Relaxed crystal structures

NaInP2 (P-421m), relaxed in r2SCAN+rVV10:
{"group": "P-42_1m", "cell": {"a": 5.449, "c": 7.006}, "sites": [["In", "2a", 0, 0, 0], ["Na", "2b", 0, 0, 0.5], ["P", "4e", 0.1434, 0.6434, 0.2147]]}

LiInP2 (P-421m), relaxed in r2SCAN+rVV10:
{"group": "P-42_1m", "cell": {"a": 5.357, "c": 6.265}, "sites": [["In", "2a", 0, 0, 0], ["Li", "2b", 0, 0, 0.5], ["P", "4e", 0.1454, 0.6454, 0.2484]]}

KInP (C2/m), relaxed in r2SCAN+rVV10:
{"group": "C2/m", "cell": {"a": 10.913, "b": 4.2, "c": 7.63, "beta": 100.89}, "sites": [["In", "4i", 0.8779, 0, 0.0508], ["P", "4i", 0.3175, 0, 0.223], ["K", "4i", 0.6196, 0, 0.3347]]}

RbInP (C2/m), relaxed in r2SCAN+rVV10:
{"group": "C2/m", "cell": {"a": 11.133, "b": 4.242, "c": 7.889, "beta": 100.3}, "sites": [["In", "4i", 0.8774, 0, 0.0467], ["P", "4i", 0.3159, 0, 0.2106], ["Rb", "4i", 0.6182, 0, 0.3376]]}

RbInP (C2/m), relaxed in r2SCAN+rVV10:
{"group": "C2/m", "cell": {"a": 11.319, "b": 4.171, "c": 8.393, "beta": 120.62}, "sites": [["Rb", "4i", 0.0713, 0, 0.3657], ["In", "4i", 0.3533, 0, 0.9529], ["P", "4i", 0.2982, 0, 0.2279]]}

NaInP (C2/m), relaxed in r2SCAN:
{"group": "C2/m", "cell": {"a": 10.287, "b": 4.116, "c": 7.281, "beta": 101.37}, "sites": [["In", "4i", 0.879, 0, 0.0616], ["P", "4i", 0.3195, 0, 0.2485], ["Na", "4i", 0.6253, 0, 0.3459]]}

K4In3AlP4 (Pm), relaxed in r2SCAN:
{"group": "Pm", "cell": {"a": 10.824, "b": 4.156, "c": 7.663, "beta": 100.6}, "sites": [["Al", "1a", 0.872, 0, 0.044], ["In", "1a", 0.1174, 0, 0.9546], ["In", "1b", 0.3811, 0.5, 0.05], ["In", "1b", 0.6281, 0.5, 0.9478], ["P", "1a", 0.325, 0, 0.225], ["P", "1a", 0.7004, 0, 0.7847], ["P", "1b", 0.8323, 0.5, 0.2033], ["P", "1b", 0.1877, 0.5, 0.7818], ["K", "1a", 0.6298, 0, 0.3356], ["K", "1a", 0.3873, 0, 0.6671], ["K", "1b", 0.128, 0.5, 0.3377], ["K", "1b", 0.8913, 0.5, 0.6604]]}

K4In3GaP4 (Pm), relaxed in r2SCAN:
{"group": "Pm", "cell": {"a": 10.814, "b": 4.168, "c": 7.644, "beta": 100.56}, "sites": [["Ga", "1a", 0.876, 0, 0.044], ["In", "1a", 0.1164, 0, 0.9561], ["In", "1b", 0.3783, 0.5, 0.0532], ["In", "1b", 0.625, 0.5, 0.9498], ["P", "1a", 0.3192, 0, 0.2272], ["P", "1a", 0.6943, 0, 0.786], ["P", "1b", 0.8276, 0.5, 0.2045], ["P", "1b", 0.1827, 0.5, 0.7837], ["K", "1a", 0.6278, 0, 0.3345], ["K", "1a", 0.3838, 0, 0.6689], ["K", "1b", 0.121, 0.5, 0.3395], ["K", "1b", 0.8847, 0.5, 0.6671]]}

MgIn2SiP4 (I-4), relaxed in r2SCAN+rVV10:
{"group": "I-4", "cell": {"a": 5.669, "c": 11.443}, "sites": [["Mg", "2a", 0, 0, 0], ["In", "2b", 0, 0, 0.5], ["Si", "2c", 0, 0.5, 0.25], ["In", "2d", 0, 0.5, 0.75], ["P", "8g", 0.2227, 0.2712, 0.132]]}

CsInP (C2/m), relaxed in r2SCAN:
{"group": "C2/m", "cell": {"a": 11.542, "b": 4.256, "c": 8.976, "beta": 120.92}, "sites": [["Cs", "4i", 0.0747, 0, 0.3631], ["In", "4i", 0.3531, 0, 0.9564], ["P", "4i", 0.2946, 0, 0.2096]]}

K4In3AlP4 (Pm), relaxed in r2SCAN+rVV10:
{"group": "Pm", "cell": {"a": 10.78, "b": 4.132, "c": 7.603, "beta": 100.68}, "sites": [["Al", "1a", 0.872, 0, 0.044], ["In", "1a", 0.1171, 0, 0.9539], ["In", "1b", 0.3813, 0.5, 0.0498], ["In", "1b", 0.6276, 0.5, 0.9469], ["P", "1a", 0.3249, 0, 0.2263], ["P", "1a", 0.7, 0, 0.7821], ["P", "1b", 0.832, 0.5, 0.2049], ["P", "1b", 0.1875, 0.5, 0.7795], ["K", "1a", 0.629, 0, 0.3353], ["K", "1a", 0.3877, 0, 0.6666], ["K", "1b", 0.1274, 0.5, 0.3372], ["K", "1b", 0.8912, 0.5, 0.6591]]}
